Relaxed surfaces of KBaCu3O6 (Cmcm)

Miller indices refer to the conventional cell with roughly a = 3.8 Å, b = 34.7 Å, c = 5.4 Å. A slab's termination, or an adsorbate's site, needn't be the most stable one. Unless it was free, the lattice is the bulk crystal's, which may come from another functional.

A (150) slab (8 Ba, 24 Cu, 8 K and 48 O atoms), relaxed in r2SCAN+U:
88
Lattice="5.368 0 0 0 19.7978 0 0 0 28.4262" pbc="T T F"
K 4.026 17.802 7.697
O 0.014 13.26 8.311
O 2.67 13.26 8.311
Cu 4.026 14.448 8.478
Cu 1.342 14.49 8.508
O 2.709 15.684 8.739
O 5.343 15.684 8.739
O 2.709 6.469 9.018
O 5.343 6.469 9.018
Ba 1.342 11.145 9.029
O 0.02 19.631 8.997
O 2.664 19.631 8.997
Cu 1.342 7.606 9.339
Cu 4.026 7.673 9.378
Cu 1.342 0.929 9.601
Cu 4.026 0.871 9.591
Ba 4.026 4.348 9.664
O 0.042 8.813 9.745
O 2.642 8.813 9.745
K 1.342 17.579 10.036
O 2.716 1.976 10.212
O 5.336 1.976 10.212
K 4.026 15.718 11.225
O 0.047 11.455 11.425
O 2.637 11.455 11.425
Cu 4.026 12.54 11.899
Cu 1.342 12.605 11.974
O 2.742 4.629 12.069
O 5.31 4.629 12.069
Ba 1.342 9.146 12.293
O 0.034 17.636 12.437
O 2.65 17.636 12.437
O 2.723 13.684 12.45
O 5.329 13.684 12.45
Cu 1.342 5.678 12.594
Cu 4.026 5.766 12.677
Ba 4.026 2.258 12.767
Cu 4.026 18.662 13.033
Cu 1.342 18.736 13.067
O 0.058 6.817 13.192
O 2.626 6.817 13.192
K 1.342 15.603 13.601
O 2.726 19.762 13.668
O 5.326 19.762 13.668
O 0.042 9.565 14.758
O 2.642 9.565 14.758
K 4.026 13.724 14.825
O 2.742 2.713 15.234
O 5.31 2.713 15.234
Cu 4.026 10.591 15.359
Cu 1.342 10.666 15.393
Cu 1.342 3.764 15.749
Ba 1.342 7.272 15.659
Cu 4.026 3.852 15.832
O 2.718 11.691 15.989
O 5.334 11.691 15.989
O 0.039 15.643 15.976
O 2.645 15.643 15.976
Ba 4.026 0.383 16.134
O 0.058 4.901 16.357
O 2.626 4.901 16.357
Cu 4.026 16.722 16.452
Cu 1.342 16.788 16.527
O 2.731 17.873 17.001
O 5.321 17.873 17.001
K 1.342 13.609 17.201
O 0.032 7.554 18.215
O 2.652 7.554 18.215
K 4.026 11.748 18.391
O 2.726 0.716 18.681
O 5.326 0.716 18.681
Ba 1.342 5.182 18.762
Cu 4.026 8.6 18.826
Cu 1.342 8.659 18.835
Cu 1.342 1.857 19.048
Cu 4.026 1.924 19.087
O 0.025 3.06 19.408
O 2.659 3.06 19.408
O 2.704 9.696 19.429
O 5.348 9.696 19.429
Ba 4.026 18.182 19.397
O 0.025 13.643 19.688
O 2.659 13.643 19.688
Cu 4.026 14.837 19.919
Cu 1.342 14.879 19.948
O 2.698 16.067 20.115
O 5.354 16.067 20.115
K 1.342 11.525 20.73

A (010) slab (2 Ba, 6 Cu, 2 K and 12 O atoms), relaxed in r2SCAN+U:
22
Lattice="3.885 0 0 0 5.368 0 0 0 32.0582" pbc="T T F"
K 0 1.342 8.062
O 1.942 0.038 9.186
O 1.942 2.646 9.186
Cu 1.942 4.026 10.366
Cu 1.942 1.342 10.465
O 1.942 2.733 11.644
O 1.942 5.319 11.644
Ba 0 4.026 13.222
O 1.942 2.739 14.801
O 1.942 5.313 14.801
Cu 1.942 1.342 15.973
Cu 1.942 4.026 16.085
O 1.942 0.055 17.257
O 1.942 2.629 17.257
Ba 0 1.342 18.836
O 1.942 0.049 20.414
O 1.942 2.635 20.414
Cu 1.942 4.026 21.593
Cu 1.942 1.342 21.692
O 1.942 2.722 22.872
O 1.942 5.33 22.872
K 0 4.026 23.996

A (131) slab (8 Ba, 24 Cu, 8 K and 48 O atoms), relaxed in r2SCAN+U:
88
Lattice="6.6264 0 0 -3.2098 17.886 0 0 0 27.4034" pbc="T T F"
O 0.195 9.15 7.873
O 0.785 14.703 8.336
O 1.699 2.574 8.41
Cu 1.223 7.965 8.511
K 4.636 10.246 8.593
O 3.498 12.765 8.727
Cu 2.374 14.2 8.702
Cu 3.265 2.113 8.897
K 1.27 11.284 8.881
O 2.08 6.432 9.01
O 4.313 0.639 9.062
Ba -0.61 16.55 9.316
Ba 0.391 4.46 9.378
O 2.522 8.82 9.395
O 3.724 15.033 9.543
O 4.67 2.938 9.662
Cu 3.457 7.315 9.848
Cu -1.955 13.53 9.894
Cu 5.597 1.441 10.078
O 4.552 5.929 10.335
O -0.885 12.121 10.292
O 0.05 0.046 10.532
O 4.632 8.339 10.781
O -0.956 14.46 11.092
O 0.015 2.432 11.185
Cu -0.982 6.95 11.371
Cu 0.235 13.112 11.356
Cu 1.183 1.081 11.503
O 1.349 11.708 11.663
O -0.948 17.536 11.828
O 0.012 5.505 11.885
K 2.361 9.314 12.001
K -0.932 10.284 12.211
Ba 4.52 3.829 12.305
Ba 3.548 15.808 12.259
O 1.386 14.045 12.419
O 2.373 2.025 12.509
O 0.115 7.878 12.496
Cu 2.407 12.608 12.85
Cu 3.394 0.58 12.912
Cu 1.166 6.459 12.931
O 2.293 5.105 13.403
O 3.461 11.234 13.409
O 1.284 17.101 13.401
O 4.411 1.615 14.002
O 2.234 7.482 13.994
O 3.401 13.612 14
Cu 5.51 0.251 14.491
Cu -2.098 12.258 14.472
Cu 3.287 6.109 14.553
O -1.047 10.838 14.908
O 3.322 16.691 14.894
O 4.309 4.671 14.984
Ba 2.147 2.909 15.144
Ba 1.174 14.888 15.098
K 0 8.432 15.193
K 3.334 9.403 15.403
O -0.944 13.211 15.518
O 0.016 1.181 15.576
O 4.345 7.008 15.741
Cu -2.115 17.635 15.9
Cu 5.459 5.604 16.047
Cu 0.05 11.767 16.032
O -0.947 16.284 16.218
O 0.024 4.257 16.312
O 1.062 10.377 16.622
O 2.228 0.785 16.872
O -0.047 6.596 17.111
O 1.143 12.788 17.069
Cu 0.097 17.276 17.326
Cu 1.023 5.187 17.51
Cu 2.237 11.402 17.556
O 1.024 15.778 17.742
O 1.97 3.683 17.86
O 3.173 9.897 18.009
Ba -1.323 14.256 18.025
Ba -0.322 2.167 18.087
O 4.591 0.192 18.341
O 3.614 12.284 18.393
K 4.424 7.433 18.522
Cu 2.429 16.604 18.507
Cu 3.32 4.517 18.702
O 2.197 5.951 18.677
K 1.058 8.471 18.81
Cu 4.471 10.752 18.892
O -2.631 16.143 18.993
O 4.909 4.014 19.067
O -1.127 9.566 19.531

A (192) slab (12 Ba, 36 Cu, 12 K and 72 O atoms), relaxed in r2SCAN+U with the first 46 atoms held:
132
Lattice="9.4439 0 0 -4.5044 19.909 0 0 0 27.3371" pbc="T T F"
Cu -3.742 19.309 11.727
Cu 0.98 19.406 11.783
O -2.947 17.72 12.138
O 1.712 17.765 12.059
Ba 2.361 2.432 12.199
O -1.507 7.017 12.322
O 3.178 7.043 12.276
O -1.477 13.924 12.407
K 7.155 9.558 12.481
O 3.293 13.889 12.468
Cu -0.763 5.38 12.623
Cu 3.959 5.449 12.663
Cu -0.69 12.325 12.801
Cu 4.032 12.256 12.761
K 0.835 8.146 12.942
O 0.024 3.781 13.016
O 4.698 3.815 12.956
O 0.054 10.688 13.101
O 4.813 10.661 13.147
Ba 5.63 15.273 13.224
O -3.01 19.894 13.285
O 1.775 19.848 13.365
Cu 2.506 18.207 13.641
Cu -2.216 18.304 13.697
O -1.485 16.663 13.973
Ba 8.609 1.33 14.113
O 3.3 16.617 14.052
O -0.018 5.941 14.19
O 4.74 5.914 14.236
O 4.77 12.822 14.321
K 3.959 8.456 14.395
O 0.097 12.787 14.381
Cu 5.485 4.278 14.536
Cu 0.763 4.347 14.576
Cu 0.835 11.153 14.674
Cu 5.557 11.223 14.714
O 1.502 2.713 14.869
O 6.272 2.679 14.93
K 7.083 7.044 14.856
O 6.302 9.586 15.015
O 1.616 9.559 15.061
Ba 2.434 14.17 15.138
O 3.237 18.792 15.199
O -1.422 18.746 15.278
Cu -0.69 17.105 15.554
Cu 4.032 17.202 15.61
O 4.713 1.031 8.08
Cu 6.426 0.958 8.414
O 5.032 9.237 8.445
K 3.935 11.775 8.379
O 3.261 19.682 8.38
O -0.101 9.045 8.571
O 3.9 15.162 8.618
K -2.126 10.58 8.756
O 0.413 16.044 8.775
Cu 5.671 7.716 8.895
Cu 1.073 14.497 9.047
Cu 0.636 7.609 9.068
O 6.233 6.019 9.248
O 7.665 2.006 9.331
O 1.723 12.84 9.327
Cu 5.297 14.496 9.338
O 1.282 5.92 9.36
O 6.241 12.941 9.356
Ba 2.709 17.281 9.466
Ba 0.326 3.599 9.631
O 3.227 2.311 9.744
Cu 8.595 0.449 9.829
Cu 4.149 0.752 9.811
O 0.376 18.985 10.124
O 4.836 18.772 10.239
Ba 5.467 3.624 10.279
O 1.661 8.117 10.449
K 0.841 10.688 10.418
O 6.416 8.169 10.452
O -2.992 14.992 10.631
Cu 7.155 6.533 10.74
O 1.551 14.939 10.718
Cu 2.328 6.46 10.771
Cu -2.267 13.352 10.876
Cu 2.48 13.386 10.909
O 7.899 4.88 11.04
K 4.026 9.304 10.96
O 3.097 4.863 11.149
O -1.466 11.766 11.236
O 3.3 11.786 11.164
Ba -0.656 16.48 11.199
O 0.074 1.084 11.289
O 4.475 1.003 11.595
O 0.32 15.6 15.742
O 4.72 15.519 16.048
Ba 5.45 0.122 16.138
O 6.261 4.836 16.101
O 1.495 4.816 16.173
O 1.697 11.74 16.188
O 6.34 11.723 16.297
Cu 2.315 3.217 16.428
K 0.768 7.298 16.377
Cu 7.061 3.251 16.461
O 3.243 1.663 16.619
Cu 2.467 10.143 16.566
Cu 7.083 10.069 16.597
O 7.786 1.61 16.706
K 3.954 5.915 16.919
O -1.622 8.433 16.885
O 3.133 8.485 16.888
Ba -0.673 12.979 17.058
O 4.898 17.74 17.098
O -0.086 17.527 17.213
Cu 0.645 15.85 17.526
Cu 5.644 16.153 17.508
O 1.567 14.291 17.593
Ba 4.469 13.003 17.706
Ba -2.419 19.23 17.872
Cu 8.941 2.106 17.999
O 7.998 3.662 17.981
O 3.072 3.763 18.01
O 3.512 10.682 17.978
O -2.871 14.597 18.006
O -1.438 10.584 18.089
Cu 3.722 2.105 18.29
Cu 4.159 8.993 18.269
Cu -0.876 8.887 18.442
O 4.381 0.558 18.562
K 6.921 6.022 18.581
O 0.894 1.44 18.719
O 4.895 7.557 18.766
O -0.238 7.365 18.892
Cu -1.631 15.644 18.924
K 0.859 4.828 18.958
O -2.97 16.83 18.957
O 0.082 15.572 19.257

A (172) slab (12 Ba, 36 Cu, 12 K and 72 O atoms), relaxed in r2SCAN+U:
132
Lattice="9.4439 0 0 1.7432 18.9039 0 0 0 27.5086" pbc="T T F"
O 10.253 14.226 8.003
K 10.262 10.499 8.073
O 6.665 14.875 8.103
O 1.994 8.078 8.345
O 6.825 1.169 8.384
O 6.409 8.016 8.405
O 3.404 1.999 8.455
K 4.275 9.485 8.529
Cu 7.375 13.377 8.503
Cu 2.121 13.419 8.739
Ba 8.883 16.245 8.732
Cu 4.055 0.478 8.874
Cu 2.724 6.646 8.923
O 8.091 11.774 8.886
O 3.061 11.866 8.897
Ba 5.679 3.282 9.12
Cu 8.202 0.602 9.221
Cu 7.087 6.66 9.159
O 6.43 17.745 9.333
O 3.383 5.015 9.419
O 10.818 17.929 9.418
O 7.618 4.983 9.655
O 3.216 13.998 10.046
O 7.895 13.974 10.111
K 7.196 9.739 10.23
O 9.405 1.167 10.433
O 3.426 7.297 10.43
Cu 3.975 12.391 10.396
Cu 8.852 12.44 10.416
O 4.527 1.107 10.491
Ba 5.542 15.467 10.488
O 7.992 7.199 10.606
Ba 2.27 2.661 10.805
O 9.668 10.861 10.798
Cu 2.415 18.45 10.819
Cu 7.185 18.466 10.837
K 0.965 8.345 10.879
O 4.832 10.861 10.861
Cu 4.04 5.672 10.992
Cu 8.641 5.562 11.058
O 7.953 16.87 11.227
O 3.221 16.894 11.313
O 4.62 4.037 11.534
O 9.416 4.004 11.614
O 4.777 13.094 11.866
O 9.658 13.062 11.928
O 1.528 0.277 12.238
O 6.308 0.2 12.301
K 4.029 8.834 12.393
Cu 10.37 11.457 12.376
Cu 5.607 11.555 12.374
O 9.514 6.294 12.479
O 4.705 6.258 12.575
Ba 2.499 14.515 12.694
Cu 8.768 17.495 12.73
O 6.384 9.973 12.839
Cu 4.025 17.614 12.782
Cu 5.446 4.662 13.045
O 1.654 9.904 12.967
Ba 8.656 1.67 13.077
Cu 0.737 4.721 13.109
K 7.081 7.432 13.077
O 4.746 16.001 13.205
O 9.549 15.953 13.286
O 1.45 3.126 13.603
O 6.252 3.124 13.593
O 1.593 12.168 13.916
O 6.395 12.167 13.906
O 9.484 18.243 14.223
O 4.843 18.195 14.303
K 0.765 7.86 14.432
Cu 7.109 10.571 14.399
Ba 8.634 13.622 14.432
O 6.192 5.389 14.542
Cu 2.4 10.631 14.464
O 1.462 5.32 14.669
Cu 5.564 16.582 14.726
Ba 5.347 0.777 14.815
Cu 10.265 16.701 14.778
O 3.141 9.035 14.933
O 7.776 8.999 15.03
Cu 2.239 3.737 15.135
Cu 6.919 3.836 15.133
K 3.817 6.459 15.115
O 1.538 15.092 15.207
O 6.318 15.015 15.271
O 3.068 2.198 15.643
O 7.632 2.231 15.581
O 7.873 11.288 15.895
O 3.226 11.256 15.974
O 6.368 17.303 16.195
O 1.636 17.326 16.282
Cu 3.805 9.62 16.516
Cu 8.649 9.731 16.451
O 3.013 4.432 16.648
K 6.881 6.947 16.63
O 7.622 4.431 16.71
Ba 5.576 12.632 16.703
Cu 2.404 15.731 16.672
Cu 7.174 15.746 16.69
O 9.297 8.093 16.903
O 3.319 14.185 17.018
Ba 4.047 18.729 17.021
Cu 3.87 2.902 17.113
Cu 8.437 2.853 17.093
O 4.42 7.996 17.079
O 7.884 14.125 17.076
K 0.65 5.554 17.278
O 9.395 1.319 17.397
O 4.629 1.295 17.463
O 9.671 10.309 17.854
O 4.462 10.277 18.09
O 8.215 16.268 18.091
O 3.159 16.451 18.175
Cu 10.203 8.633 18.349
Cu 9.087 14.69 18.288
Ba 2.166 12.01 18.388
O 4.784 3.427 18.611
O 9.199 3.518 18.623
Cu 5.122 8.646 18.585
Cu 3.791 14.814 18.634
Cu 5.725 1.873 18.769
Ba 10.15 17.952 18.776
Cu 0.471 1.916 19.006
K 3.571 5.807 18.98
O 1.437 7.276 19.103
O 4.442 13.294 19.053
O 10.465 14.123 19.124
O 5.851 7.215 19.163
O 1.181 0.418 19.406
K 7.028 4.793 19.436
O 7.036 1.066 19.505

A (172) slab (12 Ba, 36 Cu, 12 K and 72 O atoms), relaxed in r2SCAN+U with the first 50 atoms held:
132
Lattice="9.4439 0 0 1.7432 18.9039 0 0 0 27.9374" pbc="T T F"
O 7.937 7.135 11.752
Ba 5.63 15.44 11.814
Cu 2.506 18.401 11.931
Cu 7.228 18.504 11.976
Ba 2.361 2.561 12.093
Cu 8.681 5.537 12.216
Cu 3.959 5.61 12.249
O 4.813 10.844 12.204
O 9.498 10.866 12.155
K 0.835 8.321 12.254
O 7.959 16.899 12.417
O 3.3 16.861 12.501
O 4.698 4.014 12.706
O 9.468 3.986 12.77
O 4.77 13.112 13.153
O 9.54 13.084 13.216
O 1.494 0.237 13.422
O 6.279 0.199 13.505
O 9.426 6.254 13.718
K 3.959 8.777 13.668
Cu 10.279 11.488 13.673
Cu 5.557 11.561 13.706
O 4.74 6.232 13.767
Ba 2.434 14.537 13.829
Cu 8.754 17.498 13.946
Cu 4.032 17.601 13.992
Ba 8.609 1.658 14.109
Cu 5.485 4.634 14.232
O 1.616 9.942 14.219
O 6.302 9.963 14.171
Cu 0.763 4.707 14.264
K 7.083 7.419 14.269
O 4.763 15.996 14.432
O 9.548 15.958 14.516
O 1.502 3.111 14.721
O 6.272 3.083 14.785
O 1.574 12.21 15.168
O 6.344 12.181 15.231
O 9.485 18.238 15.437
O 4.826 18.201 15.52
O 6.229 5.351 15.734
K 0.763 7.874 15.683
Cu 7.083 10.586 15.688
Cu 2.361 10.659 15.721
O 1.544 5.329 15.782
Ba 8.681 13.634 15.844
Cu 5.557 16.596 15.961
Cu 10.279 16.698 16.007
Ba 5.412 0.756 16.124
O 3.105 9.06 16.186
K 7.929 11.195 7.404
O 6.694 13.471 7.94
O 4.694 0.722 8.128
O 8.653 8.835 8.105
Cu 7.385 7.549 8.183
O 10.634 13.014 8.432
Cu 6.419 0.742 8.463
O 6.673 14.687 8.634
O 9.516 18.441 8.572
O 6.332 6.16 8.673
Cu 9.715 7.454 8.723
O 10.579 14.314 8.945
O 1.108 5.841 9.077
O 7.684 1.884 9.286
Ba 9.732 3.506 9.467
K 10.309 10.536 9.573
Cu 7.344 13.347 9.648
O 3.29 2.21 9.691
O 1.749 8.146 9.733
Cu 2.395 13.26 9.777
Cu 8.591 0.381 9.933
Cu 4.185 0.65 9.888
Ba 5.463 3.637 10
K 4.122 9.23 9.99
Ba 8.977 16.307 9.969
O 3.246 11.701 10.146
Cu 7.22 6.449 10.218
O 7.981 11.742 10.167
Cu 2.33 6.508 10.256
O 6.627 17.869 10.382
O 11.068 17.729 10.507
O 7.845 4.724 10.808
O 3.055 4.914 10.805
O 3.304 13.983 11.184
O 7.873 14.018 11.242
O 9.509 1.129 11.351
O 3.342 7.219 11.608
K 7.179 9.684 11.581
O 4.47 1.059 11.651
Cu 4.031 12.378 11.651
Cu 8.727 12.456 11.707
Cu 2.315 3.739 16.231
Cu 7.011 3.818 16.286
O 7.7 8.977 16.33
O 6.572 15.136 16.286
K 3.863 6.511 16.356
O 1.533 15.066 16.587
O 3.169 2.177 16.696
O 7.738 2.212 16.754
O 7.987 11.282 17.133
O 3.197 11.472 17.129
O 1.717 17.37 17.43
O 6.159 17.23 17.556
Cu 3.822 9.747 17.72
Cu 8.712 9.687 17.682
O 3.061 4.453 17.77
O 7.796 4.495 17.791
K 6.92 6.965 17.947
Ba 5.579 12.559 17.937
Cu 6.857 15.546 18.05
Cu 2.452 15.814 18.004
Ba 3.808 18.792 17.968
Cu 8.647 2.935 18.16
O 9.294 8.049 18.204
O 7.752 13.985 18.246
Cu 3.699 2.848 18.29
K 0.733 5.66 18.364
Ba 1.31 12.69 18.47
O 3.358 14.311 18.651
O 9.934 10.354 18.86
O 0.463 1.881 18.992
Cu 1.327 8.741 19.215
O 4.369 1.509 19.303
O 4.71 10.035 19.265
O 3.269 16.658 19.366
O 0.408 3.181 19.506
Cu 4.623 15.453 19.474
O 2.389 7.361 19.833
Cu 3.657 8.647 19.754
O 6.348 15.474 19.809
O 4.348 2.725 19.997
K 3.113 5 20.533

A (130) slab (6 Ba, 18 Cu, 6 K and 36 O atoms), relaxed in r2SCAN+U:
66
Lattice="5.368 0 0 0 18.2094 0 0 0 27.7172" pbc="T T F"
O 0.007 7.764 8.383
O 2.678 7.764 8.383
Cu 1.342 9.001 8.48
Cu 4.026 8.97 8.452
O 2.701 10.202 8.631
O 5.351 10.202 8.631
K 1.342 12.315 8.815
Ba 1.342 5.906 9.474
O 2.708 1.355 10.26
O 5.344 1.355 10.26
Cu 1.342 2.519 10.456
Cu 4.026 2.593 10.473
O 0.041 3.766 10.699
O 2.643 3.766 10.699
K 4.026 10.827 10.833
O 0.035 13.089 11.17
O 2.649 13.089 11.17
Ba 4.026 17.595 11.212
Cu 1.342 14.246 11.676
Cu 4.026 14.176 11.656
O 0.046 6.698 11.811
O 2.638 6.698 11.811
Cu 4.026 7.844 12.113
Cu 1.342 7.921 12.166
O 2.722 15.342 12.151
O 5.33 15.342 12.151
O 2.722 9.054 12.501
O 5.33 9.054 12.501
K 1.342 11.265 12.876
Ba 1.342 4.629 13.052
O 2.743 0.063 13.515
O 5.309 0.063 13.515
Cu 1.342 1.194 13.811
Cu 4.026 1.292 13.906
O 0.059 2.424 14.202
O 2.625 2.424 14.202
Ba 4.026 16.066 14.666
K 4.026 9.431 14.842
O 0.038 11.642 15.217
O 2.646 11.642 15.217
O 0.038 5.353 15.566
O 2.646 5.353 15.566
Cu 4.026 12.775 15.551
Cu 1.342 12.852 15.604
O 2.73 13.998 15.906
O 5.322 13.998 15.906
Cu 4.026 6.45 16.041
Cu 1.342 6.52 16.062
Ba 1.342 3.101 16.505
O 2.719 7.607 16.547
O 5.333 7.607 16.547
K 1.342 9.869 16.885
O 2.725 16.93 17.018
O 5.327 16.93 17.018
Cu 1.342 18.103 17.244
Cu 4.026 18.176 17.262
O 0.024 1.132 17.457
O 2.66 1.132 17.457
Ba 4.026 14.79 18.243
K 4.026 8.381 18.902
O 0.017 10.494 19.086
O 2.667 10.494 19.086
Cu 4.026 11.695 19.237
Cu 1.342 11.726 19.265
O 2.691 12.932 19.334
O 5.362 12.932 19.334

A (112) slab (10 Ba, 30 Cu, 10 K and 60 O atoms), relaxed in r2SCAN+U:
110
Lattice="9.4439 0 0 1.5982 17.287 0 0 0 27.3093" pbc="T T F"
O 3.105 5.787 7.94
K 0.642 6.708 8.036
O 3.256 7.193 8.099
Ba 5.566 3.559 8.576
O 8.905 13.084 8.656
O 7.315 5.468 8.798
Cu 7.621 11.901 8.99
Cu 10.134 11.92 9.202
Cu 3.887 6.241 9.534
K 4.164 9.603 9.46
O 6.409 1.451 9.578
O 6.633 10.494 9.638
O 3.901 2.087 9.673
O 1.745 10.593 9.905
Cu 8.5 5.205 10.026
Cu 4.851 0.652 10.087
O 6.387 12.94 10.145
O 1.899 13.096 10.154
Cu 7.46 0.166 10.293
O 4.39 4.813 10.521
K 7.235 8.113 10.484
O 7.456 16.435 10.523
O 8.85 1.258 10.613
Ba 4.184 14.528 10.606
O 10.28 16.161 10.616
O 9.508 6.604 10.677
O 4.744 7.24 10.745
O 9.583 4.211 11.034
Cu 2.542 11.704 11.119
Ba 8.849 14.149 11.113
O 5.146 17.115 11.079
Cu 6.779 11.48 11.188
Cu 1.905 17.271 11.534
Cu 5.475 5.784 11.632
K 10.241 9.032 11.841
Cu 0.784 5.56 12.03
Ba 3.399 2.823 12.136
O 3.302 10.361 12.071
O 7.505 10.121 12.186
Cu 6.436 16.37 12.159
O 3.403 12.771 12.347
O 2.837 15.953 12.395
O 6.237 4.397 12.526
O 1.151 1.153 12.641
O 7.271 12.521 12.618
O 6.403 6.801 12.777
Ba 8.393 2.675 12.856
K 3.934 8.112 13.029
O 1.494 6.835 13.128
O 7.789 15.668 13.108
O 1.415 4.359 13.231
Cu 3.927 17.171 13.218
Cu 8.413 11.277 13.257
Cu 4.009 11.409 13.406
O 5.239 15.924 13.492
O 5.658 0.94 13.818
Cu 6.889 5.455 13.903
Cu 2.484 5.587 14.052
O 9.482 12.505 14.078
Cu 8.568 16.98 14.091
O 3.108 1.196 14.202
O 9.403 10.029 14.181
K 6.963 8.751 14.28
O 4.494 10.063 14.533
Ba 2.504 14.189 14.454
O 3.626 4.343 14.691
O 9.746 15.711 14.668
O 4.66 12.467 14.783
O 8.06 0.911 14.914
O 7.494 4.093 14.962
O 3.392 6.743 15.123
Cu 4.461 0.494 15.151
O 7.595 6.503 15.238
Ba 7.498 14.041 15.174
Cu 10.113 11.304 15.279
K 10.1 7.832 15.468
Cu 5.422 11.08 15.678
Cu 10.59 16.879 15.775
Cu 4.118 5.384 16.121
Ba 2.048 2.715 16.197
Cu 8.355 5.16 16.191
O 7.35 17.035 16.231
O 1.314 12.653 16.276
O 6.153 9.623 16.565
O 1.389 10.259 16.633
O 0.617 0.702 16.693
Ba 6.713 2.335 16.703
O 2.047 15.606 16.697
O 3.441 0.428 16.787
K 3.662 8.751 16.826
O 6.507 12.051 16.789
Cu 3.437 16.698 17.016
O 8.998 3.768 17.155
O 4.51 3.924 17.164
Cu 6.046 16.212 17.222
Cu 2.397 11.658 17.284
O 9.152 6.271 17.404
O 6.996 14.777 17.636
O 4.264 6.37 17.671
O 4.488 15.413 17.732
K 6.733 7.26 17.849
Cu 7.01 10.623 17.776
Cu 0.763 4.944 18.107
Cu 3.276 4.962 18.32
O 3.582 11.395 18.511
O 1.992 3.78 18.654
Ba 5.331 13.305 18.733
O 7.641 9.671 19.21
K 10.255 10.156 19.273
O 7.792 11.077 19.37

A (041) slab (6 Ba, 18 Cu, 6 K and 36 O atoms), relaxed in r2SCAN+U:
66
Lattice="3.885 0 0 -1.9425 20.3196 0 0 0 29.4752" pbc="T T F"
O 0 2.406 8.051
Cu 0 4.054 8.464
O 1.942 16.531 8.736
O 0 5.814 8.852
K 1.942 7.599 8.983
O 1.942 10.296 9.246
Cu 1.942 18.171 9.172
O 1.942 19.932 9.589
Ba 1.942 1.609 9.751
Cu 1.942 11.904 9.8
O 0 3.697 10.216
O 1.942 13.68 10.216
Ba 0 15.695 10.411
Cu 0 5.471 10.657
O 1.942 17.783 10.919
K 0 9.774 11.004
O 0 7.229 11.075
Cu 1.942 19.556 11.384
O 1.942 11.583 11.564
O 0 1.001 11.775
Cu 1.942 13.353 12.019
O 1.942 15.113 12.436
O 0 5.192 12.462
Cu 0 6.954 12.883
O 1.942 19.304 13.183
O 0 8.68 13.442
Cu 0 0.757 13.578
O 1.942 13.094 13.809
K 1.942 10.424 13.887
O 0 2.492 14.127
Cu 1.942 14.865 14.25
Ba 1.942 4.519 14.372
O 0 6.556 14.662
O 1.942 16.599 14.813
Ba 0 18.637 15.103
Cu 0 8.291 15.225
O 0 0.345 15.348
K 0 12.732 15.588
O 0 10.062 15.666
Cu 0 2.08 15.897
O 1.942 14.476 16.033
O 0 3.852 16.293
Cu 1.942 16.202 16.592
O 0 8.043 17.039
O 1.942 17.964 17.014
Cu 0 9.803 17.457
O 0 1.835 17.701
O 0 11.573 17.911
Cu 0 3.6 18.091
O 1.942 15.927 18.401
K 1.942 13.382 18.471
O 0 5.373 18.556
Cu 1.942 17.685 18.818
Ba 1.942 7.461 19.064
O 0 9.476 19.26
O 1.942 19.458 19.259
Ba 1.942 1.227 19.725
Cu 0 11.252 19.675
O 0 3.223 19.887
O 0 12.86 20.229
Cu 0 4.984 20.303
K 0 15.557 20.492
O 1.942 17.342 20.623
O 0 6.625 20.739
Cu 1.942 19.102 21.011
O 0 0.43 21.424
